Relaxed structures from a DFT study of MoF6 adsorbed on W(110), with half a layer of O in threefold hollows (2×1)

They can include metastable forms and reference structures, such as a clean host or a free molecule. Learned potentials proposed many of the starting structures, and made any amorphous part.

A slab (F6MoO8W64), relaxed in r2SCAN+rVV10 with the first 32 atoms held:
79
Lattice="10.9511 0 0 -3.6504 10.3248 0 0 0 29" pbc="T T F"
W 0.913 1.291 5
W 3.65 1.291 5
W 6.388 1.291 5
W 9.126 1.291 5
W 0 3.872 5
W 2.738 3.872 5
W 5.476 3.872 5
W 8.213 3.872 5
W -0.913 6.453 5
W 1.825 6.453 5
W 4.563 6.453 5
W 7.301 6.453 5
W -1.825 9.034 5
W 0.913 9.034 5
W 3.65 9.034 5
W 6.388 9.034 5
W 0 0 7.235
W 2.738 0 7.235
W 5.476 0 7.235
W 8.213 0 7.235
W -0.913 2.581 7.235
W 1.825 2.581 7.235
W 4.563 2.581 7.235
W 7.301 2.581 7.235
W -1.825 5.162 7.235
W 0.913 5.162 7.235
W 3.65 5.162 7.235
W 6.388 5.162 7.235
W -2.738 7.744 7.235
W 0 7.744 7.235
W 2.738 7.744 7.235
W 5.476 7.744 7.235
W 1.81 6.474 9.448
W 0.889 1.31 9.505
W 3.628 1.301 9.453
W 6.382 1.298 9.495
W 9.112 1.302 9.472
W -0.02 3.892 9.517
W 2.718 3.883 9.45
W 5.472 3.879 9.491
W 8.214 3.88 9.486
W -0.917 6.47 9.499
W 4.559 6.461 9.494
W 7.297 6.455 9.465
W -1.836 9.046 9.496
W 3.643 9.043 9.495
W 6.37 9.04 9.454
W 0.896 9.057 9.451
W 4.442 2.654 11.649
W 3.545 5.246 11.645
W 2.644 7.826 11.649
W 5.365 0.076 11.656
W 10.848 0.062 11.658
W 7.281 2.533 11.696
W 1.836 2.555 11.701
W 0.934 5.147 11.692
W 6.383 5.127 11.701
W 0.019 7.726 11.698
W 5.499 7.71 11.714
W 8.122 7.815 11.654
W -0.907 10.3 11.714
W 4.57 10.28 11.708
W 9.921 2.599 11.777
W 9.01 5.214 11.755
O 6.806 0.888 12.843
O 0.511 3.544 12.847
O 5.878 3.479 12.824
O 4.978 6.059 12.843
O -1.412 8.648 12.844
O 4.069 8.635 12.848
O 1.317 0.904 12.852
O -0.405 6.13 12.851
F 9.43 2.462 13.881
F 8.514 4.923 13.855
F 7.268 3.016 15.127
F -0.333 4.396 15.288
Mo 8.942 3.694 15.417
F 9.399 2.45 16.694
F 8.366 4.903 16.682

A slab (F6MoO8W64), relaxed in r2SCAN+rVV10 with the first 32 atoms held:
79
Lattice="10.9511 0 0 -3.6504 10.3248 0 0 0 29" pbc="T T F"
W 0.913 1.291 5
W 3.65 1.291 5
W 6.388 1.291 5
W 9.126 1.291 5
W 0 3.872 5
W 2.738 3.872 5
W 5.476 3.872 5
W 8.213 3.872 5
W -0.913 6.453 5
W 1.825 6.453 5
W 4.563 6.453 5
W 7.301 6.453 5
W -1.825 9.034 5
W 0.913 9.034 5
W 3.65 9.034 5
W 6.388 9.034 5
W 0 0 7.235
W 2.738 0 7.235
W 5.476 0 7.235
W 8.213 0 7.235
W -0.913 2.581 7.235
W 1.825 2.581 7.235
W 4.563 2.581 7.235
W 7.301 2.581 7.235
W -1.825 5.162 7.235
W 0.913 5.162 7.235
W 3.65 5.162 7.235
W 6.388 5.162 7.235
W -2.738 7.744 7.235
W 0 7.744 7.235
W 2.738 7.744 7.235
W 5.476 7.744 7.235
W 3.636 1.308 9.446
W 0.898 1.302 9.495
W 6.383 1.297 9.498
W 9.107 1.302 9.453
W -0.035 3.893 9.496
W 2.709 3.871 9.454
W 5.473 3.866 9.469
W 8.187 3.894 9.491
W -0.933 6.472 9.517
W 1.806 6.465 9.467
W 4.56 6.457 9.479
W 7.301 6.45 9.488
W 6.385 9.039 9.475
W -1.831 9.053 9.496
W 0.91 9.051 9.455
W 3.638 9.051 9.486
W 5.398 0.041 11.649
W 4.47 2.664 11.648
W 9.946 2.668 11.645
W 3.589 5.162 11.572
W 5.466 7.726 11.603
W 2.766 0.006 11.693
W 10.879 0.106 11.665
W 7.312 2.547 11.708
W 1.827 2.56 11.709
W 0.897 5.158 11.725
W -0.02 7.777 11.667
W 2.649 7.781 11.705
W 4.592 10.308 11.699
W 6.322 5.155 11.757
W 9.033 5.209 11.795
W 8.093 7.805 11.758
O 6.815 0.883 12.834
O 4.171 8.628 12.836
O -1.316 8.751 12.85
O 1.336 0.911 12.857
O 5.891 3.403 12.857
O 0.437 3.473 12.869
O 2.393 6.066 12.867
O -0.407 6.182 12.868
F 6.075 5.756 13.816
F 8.516 5.058 13.869
F 7.72 7.545 13.865
Mo 7.455 6.114 15.223
F 6.897 4.55 15.975
F -1.952 6.704 15.98
F 6.392 7.133 16.349

A slab (F6MoO8W64), relaxed in r2SCAN+rVV10 with the first 32 atoms held:
79
Lattice="10.9511 0 0 -3.6504 10.3248 0 0 0 29" pbc="T T F"
W 0.913 1.291 5
W 3.65 1.291 5
W 6.388 1.291 5
W 9.126 1.291 5
W 0 3.872 5
W 2.738 3.872 5
W 5.476 3.872 5
W 8.213 3.872 5
W -0.913 6.453 5
W 1.825 6.453 5
W 4.563 6.453 5
W 7.301 6.453 5
W -1.825 9.034 5
W 0.913 9.034 5
W 3.65 9.034 5
W 6.388 9.034 5
W 0 0 7.235
W 2.738 0 7.235
W 5.476 0 7.235
W 8.213 0 7.235
W -0.913 2.581 7.235
W 1.825 2.581 7.235
W 4.563 2.581 7.235
W 7.301 2.581 7.235
W -1.825 5.162 7.235
W 0.913 5.162 7.235
W 3.65 5.162 7.235
W 6.388 5.162 7.235
W -2.738 7.744 7.235
W 0 7.744 7.235
W 2.738 7.744 7.235
W 5.476 7.744 7.235
W 9.108 1.319 9.445
W 6.378 9.059 9.441
W 0.906 1.297 9.492
W 3.636 1.29 9.456
W 6.377 1.303 9.496
W -0.01 3.879 9.493
W 2.722 3.877 9.464
W 5.45 3.896 9.51
W 8.185 3.891 9.458
W -0.919 6.46 9.494
W 1.827 6.462 9.486
W 4.548 6.471 9.521
W 7.279 6.468 9.455
W -1.829 9.04 9.496
W 0.91 9.031 9.466
W 3.643 9.048 9.499
W 10.863 0.088 11.643
W 5.393 0.038 11.665
W 8.239 0.009 11.683
W 1.824 2.52 11.701
W 4.461 2.618 11.652
W 7.3 2.572 11.712
W 9.923 2.659 11.653
W 0.892 5.099 11.696
W 6.389 5.151 11.722
W 8.993 5.249 11.659
W 0.009 7.696 11.714
W 5.504 7.769 11.675
W 8.114 7.83 11.655
W -0.88 10.282 11.717
W 3.497 5.11 11.757
W 2.62 7.773 11.763
O 1.334 0.883 12.845
O 6.807 0.92 12.832
O 0.412 3.459 12.841
O 5.876 3.493 12.846
O -0.498 6.041 12.842
O -1.4 8.636 12.848
O 4.198 8.766 12.842
O 5.001 6.178 12.922
F 3.389 4.724 13.784
F 2.72 7.072 13.789
Mo 4.328 6.384 14.864
F 5.98 7.269 14.879
F 5.367 4.976 15.433
F 3.963 7.938 15.781
F 3.137 5.66 16.064

A slab (F6MoO8W64), relaxed in r2SCAN+rVV10 with the first 32 atoms held:
79
Lattice="10.9511 0 0 -3.6504 10.3248 0 0 0 29" pbc="T T F"
W 0.913 1.291 5
W 3.65 1.291 5
W 6.388 1.291 5
W 9.126 1.291 5
W 0 3.872 5
W 2.738 3.872 5
W 5.476 3.872 5
W 8.213 3.872 5
W -0.913 6.453 5
W 1.825 6.453 5
W 4.563 6.453 5
W 7.301 6.453 5
W -1.825 9.034 5
W 0.913 9.034 5
W 3.65 9.034 5
W 6.388 9.034 5
W 0 0 7.235
W 2.738 0 7.235
W 5.476 0 7.235
W 8.213 0 7.235
W -0.913 2.581 7.235
W 1.825 2.581 7.235
W 4.563 2.581 7.235
W 7.301 2.581 7.235
W -1.825 5.162 7.235
W 0.913 5.162 7.235
W 3.65 5.162 7.235
W 6.388 5.162 7.235
W -2.738 7.744 7.235
W 0 7.744 7.235
W 2.738 7.744 7.235
W 5.476 7.744 7.235
W 9.107 1.32 9.44
W 2.722 3.87 9.447
W 0.907 1.304 9.495
W 3.636 1.289 9.455
W 6.374 1.306 9.493
W -0.01 3.882 9.488
W 5.459 3.883 9.502
W 8.182 3.897 9.467
W -0.919 6.465 9.491
W 1.822 6.47 9.46
W 4.553 6.463 9.516
W 7.278 6.466 9.462
W -1.833 9.042 9.51
W 0.92 9.028 9.47
W 3.647 9.045 9.501
W 6.382 9.06 9.475
W 9.936 2.637 11.65
W 3.475 5.135 11.612
W 8.202 0.042 11.662
W 5.378 0.051 11.658
W 10.829 0.156 11.674
W 1.829 2.513 11.693
W 4.473 2.615 11.665
W 7.303 2.603 11.717
W 0.897 5.097 11.687
W 8.988 5.292 11.664
W 0.036 7.703 11.699
W 5.473 7.753 11.695
W 8.165 7.783 11.669
W -0.882 10.283 11.709
W 6.38 5.191 11.77
W 2.68 7.749 11.795
O 6.795 0.944 12.828
O 0.401 3.459 12.832
O -0.469 6.031 12.843
O -1.344 8.627 12.844
O 4.202 8.817 12.84
O 1.378 0.9 12.866
O 5.849 3.492 12.861
F 7.027 8.768 13.146
O 5.485 6.321 13.259
F 3.619 4.782 13.693
F 2.827 7.118 13.855
Mo 4.398 6.265 14.845
F 4.882 7.895 15.487
F 5.695 5.248 15.682
F 3.177 5.594 16.055

A slab (F6MoO8W64, net moment 1.2 μB), relaxed in r2SCAN+rVV10 with the first 32 atoms held:
79
Lattice="10.9511 0 0 -3.6504 10.3248 0 0 0 29" pbc="T T F"
W 0.913 1.291 5
W 3.65 1.291 5
W 6.388 1.291 5
W 9.126 1.291 5
W 0 3.872 5
W 2.738 3.872 5
W 5.476 3.872 5
W 8.213 3.872 5
W -0.913 6.453 5
W 1.825 6.453 5
W 4.563 6.453 5
W 7.301 6.453 5
W -1.825 9.034 5
W 0.913 9.034 5
W 3.65 9.034 5
W 6.388 9.034 5
W 0 0 7.235
W 2.738 0 7.235
W 5.476 0 7.235
W 8.213 0 7.235
W -0.913 2.581 7.235
W 1.825 2.581 7.235
W 4.563 2.581 7.235
W 7.301 2.581 7.235
W -1.825 5.162 7.235
W 0.913 5.162 7.235
W 3.65 5.162 7.235
W 6.388 5.162 7.235
W -2.738 7.744 7.235
W 0 7.744 7.235
W 2.738 7.744 7.235
W 5.476 7.744 7.235
W 2.719 3.884 9.45
W 1.811 6.475 9.447
W 0.887 1.312 9.505
W 3.627 1.3 9.452
W 6.382 1.297 9.495
W 9.112 1.303 9.473
W -0.02 3.894 9.516
W 5.474 3.878 9.491
W 8.216 3.877 9.487
W -0.916 6.47 9.498
W 4.561 6.46 9.495
W 7.298 6.454 9.466
W -1.836 9.046 9.495
W 3.643 9.042 9.495
W 6.37 9.039 9.453
W 0.896 9.057 9.45
W 4.44 2.65 11.647
W 3.547 5.247 11.643
W 2.644 7.824 11.648
W 5.364 0.075 11.655
W 10.847 0.058 11.656
W 7.282 2.529 11.698
W 1.835 2.555 11.7
W 0.936 5.149 11.69
W 6.389 5.127 11.704
W 0.019 7.727 11.697
W 5.5 7.708 11.714
W 8.123 7.818 11.651
W -0.908 10.301 11.713
W 4.57 10.278 11.708
W 9.922 2.597 11.791
W 9.017 5.208 11.756
O 1.314 0.904 12.85
O 6.802 0.885 12.841
O 5.871 3.477 12.816
O 0.518 3.55 12.848
O -0.407 6.129 12.848
O 4.98 6.058 12.841
O -1.411 8.648 12.843
O 4.069 8.633 12.846
F 8.437 5 13.825
F 9.452 2.438 13.86
F 7.264 3.006 15.051
F -0.375 4.455 15.229
Mo 8.913 3.725 15.403
F 9.395 2.5 16.693
F 8.295 4.922 16.663

A slab (F6MoO8W64, net moment 1.1 μB), relaxed in rev-vdW-DF2 with the first 32 atoms held:
79
Lattice="10.9873 0 0 -3.6624 10.3589 0 0 0 29.0957" pbc="T T F"
W 0.916 1.295 5.017
W 3.662 1.295 5.017
W 6.409 1.295 5.017
W 9.156 1.295 5.017
W 0 3.885 5.017
W 2.747 3.885 5.017
W 5.494 3.885 5.017
W 8.24 3.885 5.017
W -0.916 6.474 5.017
W 1.831 6.474 5.017
W 4.578 6.474 5.017
W 7.325 6.474 5.017
W -1.831 9.064 5.017
W 0.916 9.064 5.017
W 3.662 9.064 5.017
W 6.409 9.064 5.017
W 0 0 7.259
W 2.747 0 7.259
W 5.494 0 7.259
W 8.24 0 7.259
W -0.916 2.59 7.259
W 1.831 2.59 7.259
W 4.578 2.59 7.259
W 7.325 2.59 7.259
W -1.831 5.179 7.259
W 0.916 5.179 7.259
W 3.662 5.179 7.259
W 6.409 5.179 7.259
W -2.747 7.77 7.259
W 0 7.77 7.259
W 2.747 7.77 7.259
W 5.494 7.77 7.259
W 0.889 1.315 9.534
W 3.638 1.307 9.481
W 6.402 1.302 9.523
W 9.141 1.308 9.501
W -0.022 3.904 9.546
W 2.726 3.898 9.479
W 5.49 3.891 9.52
W 8.242 3.893 9.515
W -0.922 6.49 9.528
W 1.816 6.498 9.476
W 4.574 6.482 9.524
W 7.322 6.476 9.495
W -1.843 9.076 9.525
W 0.898 9.089 9.478
W 3.654 9.073 9.524
W 6.39 9.07 9.483
W 5.377 0.082 11.693
W 10.879 0.066 11.694
W 7.297 2.544 11.727
W 1.834 2.568 11.733
W 4.449 2.667 11.686
W 6.4 5.148 11.734
W 0.934 5.172 11.721
W 3.553 5.271 11.681
W 5.513 7.74 11.747
W 0.014 7.76 11.728
W 8.146 7.848 11.691
W 2.649 7.859 11.685
W -0.915 10.341 11.745
W 4.579 10.319 11.741
W 9.946 2.611 11.822
W 9.038 5.231 11.796
O 1.324 0.911 12.895
O 6.824 0.895 12.885
O 5.892 3.495 12.864
O 0.515 3.566 12.887
O 4.996 6.084 12.886
O -0.404 6.159 12.889
O -1.414 8.682 12.888
O 4.084 8.668 12.892
F 9.467 2.445 13.925
F 8.516 4.977 13.901
F 7.277 3.027 15.185
F -0.331 4.415 15.345
Mo 8.962 3.715 15.482
F 9.43 2.467 16.772
F 8.38 4.936 16.751

A slab (F6MoO8W64, net moment 1.2 μB), relaxed in vdW-DF2 with the first 32 atoms held:
79
Lattice="11.2424 0 0 -3.7475 10.5994 0 0 0 29.7714" pbc="T T F"
W 0.937 1.325 5.133
W 3.747 1.325 5.133
W 6.558 1.325 5.133
W 9.369 1.325 5.133
W 0 3.975 5.133
W 2.811 3.975 5.133
W 5.622 3.975 5.133
W 8.431 3.975 5.133
W -0.937 6.625 5.133
W 1.873 6.625 5.133
W 4.684 6.625 5.133
W 7.495 6.625 5.133
W -1.874 9.274 5.133
W 0.937 9.274 5.133
W 3.747 9.274 5.133
W 6.558 9.274 5.133
W 0 0 7.428
W 2.811 0 7.428
W 5.622 0 7.428
W 8.431 0 7.428
W -0.937 2.65 7.428
W 1.873 2.65 7.428
W 4.684 2.65 7.428
W 7.495 2.65 7.428
W -1.874 5.299 7.428
W 0.937 5.299 7.428
W 3.747 5.299 7.428
W 6.558 5.299 7.428
W -2.811 7.95 7.428
W 0 7.95 7.428
W 2.811 7.95 7.428
W 5.622 7.95 7.428
W 3.722 1.337 9.702
W 6.554 1.334 9.747
W 9.354 1.338 9.724
W 2.79 3.988 9.7
W 5.62 3.982 9.743
W 8.437 3.984 9.741
W 1.859 6.65 9.695
W 4.683 6.632 9.748
W 7.494 6.626 9.717
W -1.883 9.286 9.75
W 0.918 9.301 9.697
W 3.742 9.284 9.749
W 6.539 9.28 9.706
W 0.91 1.348 9.76
W -0.021 3.997 9.772
W -0.94 6.641 9.754
W 5.489 0.081 11.964
W 11.12 0.062 11.968
W 1.895 2.618 12.01
W 7.482 2.588 12.005
W 4.54 2.724 11.958
W 0.976 5.284 11.997
W 6.565 5.253 12.01
W 3.625 5.393 11.952
W 0.036 7.933 12.003
W 5.66 7.908 12.026
W 2.702 8.041 11.955
W 8.327 8.022 11.967
W 4.701 10.544 12.021
W -0.92 10.57 12.022
W 10.16 2.656 12.106
W 9.23 5.347 12.084
O 6.025 3.558 13.137
O 1.354 0.919 13.171
O 6.978 0.898 13.161
O 0.538 3.646 13.158
O 5.116 6.21 13.161
O -0.396 6.301 13.163
O -1.447 8.871 13.164
O 4.18 8.854 13.169
F 9.747 2.459 14.249
F 8.767 5.086 14.228
F 7.504 3.086 15.484
F -0.301 4.474 15.699
Mo 9.214 3.772 15.847
F 8.613 5.013 17.138
F 9.661 2.487 17.156

A slab (F6MoO8W64), relaxed in rev-vdW-DF2 with the first 32 atoms held:
79
Lattice="10.9873 0 0 -3.6624 10.3589 0 0 0 29.0957" pbc="T T F"
W 0.916 1.295 5.017
W 3.662 1.295 5.017
W 6.409 1.295 5.017
W 9.156 1.295 5.017
W 0 3.885 5.017
W 2.747 3.885 5.017
W 5.494 3.885 5.017
W 8.24 3.885 5.017
W -0.916 6.474 5.017
W 1.831 6.474 5.017
W 4.578 6.474 5.017
W 7.325 6.474 5.017
W -1.831 9.064 5.017
W 0.916 9.064 5.017
W 3.662 9.064 5.017
W 6.409 9.064 5.017
W 0 0 7.259
W 2.747 0 7.259
W 5.494 0 7.259
W 8.24 0 7.259
W -0.916 2.59 7.259
W 1.831 2.59 7.259
W 4.578 2.59 7.259
W 7.325 2.59 7.259
W -1.831 5.179 7.259
W 0.916 5.179 7.259
W 3.662 5.179 7.259
W 6.409 5.179 7.259
W -2.747 7.77 7.259
W 0 7.77 7.259
W 2.747 7.77 7.259
W 5.494 7.77 7.259
W 0.909 1.309 9.523
W 3.647 1.294 9.483
W 6.395 1.309 9.523
W 9.137 1.326 9.467
W -0.011 3.895 9.518
W 2.73 3.885 9.475
W 5.476 3.896 9.532
W 8.207 3.912 9.497
W -0.926 6.487 9.522
W 1.827 6.492 9.489
W 4.568 6.484 9.545
W 7.299 6.489 9.491
W -1.841 9.072 9.539
W 0.922 9.06 9.498
W 3.657 9.073 9.53
W 6.403 9.092 9.505
W 8.227 0.045 11.694
W 5.392 0.055 11.696
W 10.862 0.163 11.714
W 1.828 2.526 11.727
W 4.481 2.624 11.697
W 7.32 2.616 11.748
W 9.964 2.652 11.688
W 0.893 5.118 11.721
W 3.482 5.153 11.651
W 9.012 5.315 11.703
W 0.034 7.732 11.731
W 5.48 7.778 11.722
W 8.186 7.819 11.71
W -0.89 10.321 11.741
W 6.394 5.212 11.806
W 2.678 7.775 11.829
O 1.387 0.911 12.912
O 6.821 0.95 12.87
O 0.402 3.474 12.877
O 5.872 3.505 12.903
O -0.473 6.055 12.888
O -1.341 8.66 12.889
O 4.207 8.846 12.876
F 7.066 8.82 13.21
O 5.486 6.344 13.3
F 3.617 4.774 13.748
F 2.834 7.135 13.908
Mo 4.404 6.267 14.902
F 4.91 7.896 15.573
F 5.704 5.227 15.729
F 3.17 5.649 16.146

A slab (F6MoO8W64), relaxed in vdW-DF2 with the first 32 atoms held:
79
Lattice="11.2424 0 0 -3.7475 10.5994 0 0 0 29.7714" pbc="T T F"
W 0.937 1.325 5.133
W 3.747 1.325 5.133
W 6.558 1.325 5.133
W 9.369 1.325 5.133
W 0 3.975 5.133
W 2.811 3.975 5.133
W 5.622 3.975 5.133
W 8.431 3.975 5.133
W -0.937 6.625 5.133
W 1.873 6.625 5.133
W 4.684 6.625 5.133
W 7.495 6.625 5.133
W -1.874 9.274 5.133
W 0.937 9.274 5.133
W 3.747 9.274 5.133
W 6.558 9.274 5.133
W 0 0 7.428
W 2.811 0 7.428
W 5.622 0 7.428
W 8.431 0 7.428
W -0.937 2.65 7.428
W 1.873 2.65 7.428
W 4.684 2.65 7.428
W 7.495 2.65 7.428
W -1.874 5.299 7.428
W 0.937 5.299 7.428
W 3.747 5.299 7.428
W 6.558 5.299 7.428
W -2.811 7.95 7.428
W 0 7.95 7.428
W 2.811 7.95 7.428
W 5.622 7.95 7.428
W 0.934 1.342 9.749
W 3.732 1.324 9.704
W 6.547 1.341 9.745
W 9.349 1.356 9.686
W -0.008 3.986 9.742
W 2.795 3.976 9.693
W 8.399 4.004 9.723
W -0.947 6.64 9.747
W 1.87 6.645 9.71
W 7.471 6.639 9.71
W 0.946 9.269 9.721
W 6.556 9.306 9.728
W 5.606 3.986 9.758
W 4.678 6.637 9.778
W -1.883 9.282 9.768
W 3.744 9.285 9.752
W 3.542 5.264 11.919
W 8.434 0.033 11.965
W 5.507 0.053 11.967
W 11.095 0.18 11.996
W 1.894 2.575 12.004
W 4.582 2.679 11.972
W 7.511 2.667 12.025
W 10.193 2.699 11.963
W 0.925 5.222 11.995
W 9.205 5.454 11.977
W 0.063 7.9 12.008
W 5.619 7.933 11.981
W 8.368 7.991 11.991
W -0.888 10.552 12.019
W 6.559 5.325 12.09
W 2.725 7.942 12.116
O 6.983 0.957 13.144
O 4.323 9.04 13.142
O 1.44 0.933 13.189
O 0.402 3.542 13.152
O 6.008 3.572 13.18
O -0.481 6.177 13.165
O -1.353 8.848 13.159
F 7.314 9.12 13.526
O 5.629 6.499 13.605
F 3.711 4.891 14.057
F 2.92 7.312 14.231
Mo 4.531 6.406 15.246
F 5.074 8.055 15.931
F 5.85 5.324 16.07
F 3.27 5.795 16.514
